Relaxed crystal structures

Ca3Mg2As2S2 (R-3m), relaxed in r2SCAN:
{"group": "R-3m", "cell": {"a": 4.22, "c": 81.543}, "sites": [["Ca", "3a", 0, 0, 0], ["Ca", "3b", 0, 0, 0.5], ["Ca", "6c", 0, 0, 0.0887], ["Ca", "6c", 0, 0, 0.2057], ["Mg", "6c", 0, 0, 0.3006], ["Mg", "6c", 0, 0, 0.3893], ["As", "6c", 0, 0, 0.2669], ["As", "6c", 0, 0, 0.3556], ["S", "6c", 0, 0, 0.1472], ["S", "6c", 0, 0, 0.4415]]}

Ca3Mg2As2S2 (R-3m), relaxed in r2SCAN:
{"group": "R-3m", "cell": {"a": 4.22, "c": 40.779}, "sites": [["Ca", "3a", 0, 0, 0], ["Ca", "6c", 0, 0, 0.4112], ["Mg", "6c", 0, 0, 0.1899], ["As", "6c", 0, 0, 0.1225], ["S", "6c", 0, 0, 0.2943]]}

Ca3Mg2As2S2 (C2/m), relaxed in r2SCAN:
{"group": "C2/m", "cell": {"a": 13.271, "b": 4.135, "c": 9.734, "beta": 126.81}, "sites": [["Ca", "2a", 0, 0, 0], ["Ca", "4i", 0.6257, 0, 0.764], ["Mg", "4i", 0.6907, 0, 0.3575], ["As", "4i", 0.9264, 0, 0.6361], ["S", "4i", 0.6834, 0, 0.0975]]}

Ca3Mg2As2S2 (C2/m), relaxed in r2SCAN:
{"group": "C2/m", "cell": {"a": 14.808, "b": 4.201, "c": 7.105, "beta": 109.21}, "sites": [["Ca", "2d", 0, 0.5, 0.5], ["Ca", "4i", 0.7359, 0, 0.2729], ["Mg", "4i", 0.9214, 0, 0.0745], ["As", "4i", 0.8987, 0, 0.6847], ["S", "4i", 0.3454, 0, 0.1511]]}

Ca3Mg2As2S2 (R3m), relaxed in r2SCAN:
{"group": "R3m", "cell": {"a": 4.285, "c": 40.806}, "sites": [["Ca", "3a", 0, 0, 0], ["Ca", "3a", 0, 0, 0.4053], ["Ca", "3a", 0, 0, 0.5896], ["Mg", "3a", 0, 0, 0.8086], ["Mg", "3a", 0, 0, 0.1915], ["As", "3a", 0, 0, 0.7065], ["As", "3a", 0, 0, 0.8737], ["S", "3a", 0, 0, 0.1273], ["S", "3a", 0, 0, 0.289]]}

Ca3Mg2As2S2 (P21/m), relaxed in r2SCAN:
{"group": "P2_1/m", "cell": {"a": 56.327, "b": 4.206, "c": 7.063, "beta": 92.37}, "sites": [["Ca", "2e", 0.0339, 0.25, 0.5113], ["Ca", "2e", 0.1016, 0.75, 0.5339], ["Ca", "2e", 0.1692, 0.25, 0.5558], ["Ca", "2e", 0.2373, 0.75, 0.5964], ["Ca", "2e", 0.2977, 0.75, 1.0048], ["Ca", "2e", 0.301, 0.25, 0.5368], ["Ca", "2e", 0.3572, 0.25, 0.8776], ["Ca", "2e", 0.3562, 0.75, 0.3677], ["Ca", "2e", 0.4142, 0.25, 0.225], ["Ca", "2e", 0.4139, 0.75, 0.7223], ["Ca", "2e", 0.4714, 0.25, 0.575], ["Ca", "2e", 0.4713, 0.75, 0.0741], ["Mg", "2e", 0.0117, 0.75, 0.8704], ["Mg", "2e", 0.056, 0.75, 0.1523], ["Mg", "2e", 0.0794, 0.25, 0.8931], ["Mg", "2e", 0.1237, 0.25, 0.1752], ["Mg", "2e", 0.1471, 0.75, 0.9165], ["Mg", "2e", 0.1914, 0.75, 0.1982], ["Mg", "2e", 0.2154, 0.25, 0.9336], ["Mg", "2e", 0.2564, 0.25, 0.203], ["As", "2e", 0.0115, 0.75, 0.254], ["As", "2e", 0.0562, 0.75, 0.7687], ["As", "2e", 0.0791, 0.25, 0.2767], ["As", "2e", 0.124, 0.25, 0.7915], ["As", "2e", 0.1468, 0.75, 0.2994], ["As", "2e", 0.1917, 0.75, 0.8149], ["As", "2e", 0.214, 0.25, 0.3244], ["As", "2e", 0.2624, 0.25, 0.8415], ["S", "2e", 0.2748, 0.75, 0.3474], ["S", "2e", 0.3275, 0.25, 0.1936], ["S", "2e", 0.3288, 0.75, 0.7009], ["S", "2e", 0.3851, 0.25, 0.5472], ["S", "2e", 0.3857, 0.75, 0.0492], ["S", "2e", 0.4426, 0.25, 0.8987], ["S", "2e", 0.4428, 0.75, 0.3995], ["S", "2e", 0.5, 0.25, 0.2498]]}

Ca3Mg2As2S2 (P-3m1), relaxed in r2SCAN:
{"group": "P-3m1", "cell": {"a": 4.22, "c": 81.541}, "sites": [["Ca", "1a", 0, 0, 0], ["Ca", "2c", 0, 0, 0.0886], ["Ca", "2c", 0, 0, 0.1773], ["Ca", "2c", 0, 0, 0.266], ["Ca", "2d", "2/3", "1/3", 0.305], ["Ca", "2d", "1/3", "2/3", 0.344], ["Ca", "2c", 0, 0, 0.383], ["Ca", "2d", "2/3", "1/3", 0.422], ["Ca", "2d", "1/3", "2/3", 0.461], ["Ca", "1b", 0, 0, 0.5], ["Mg", "2d", "2/3", "1/3", 0.0327], ["Mg", "2d", "2/3", "1/3", 0.1214], ["Mg", "2d", "2/3", "1/3", 0.21], ["Mg", "2d", "1/3", "2/3", 0.0559], ["Mg", "2d", "1/3", "2/3", 0.1446], ["Mg", "2d", "1/3", "2/3", 0.2332], ["As", "2d", "1/3", "2/3", 0.0222], ["As", "2d", "1/3", "2/3", 0.1109], ["As", "2d", "1/3", "2/3", 0.1995], ["As", "2d", "2/3", "1/3", 0.0664], ["As", "2d", "2/3", "1/3", 0.1551], ["As", "2d", "2/3", "1/3", 0.2437], ["S", "2d", "1/3", "2/3", 0.2855], ["S", "2c", 0, 0, 0.3245], ["S", "2d", "2/3", "1/3", 0.3635], ["S", "2d", "1/3", "2/3", 0.4025], ["S", "2c", 0, 0, 0.4415], ["S", "2d", "2/3", "1/3", 0.4805]]}
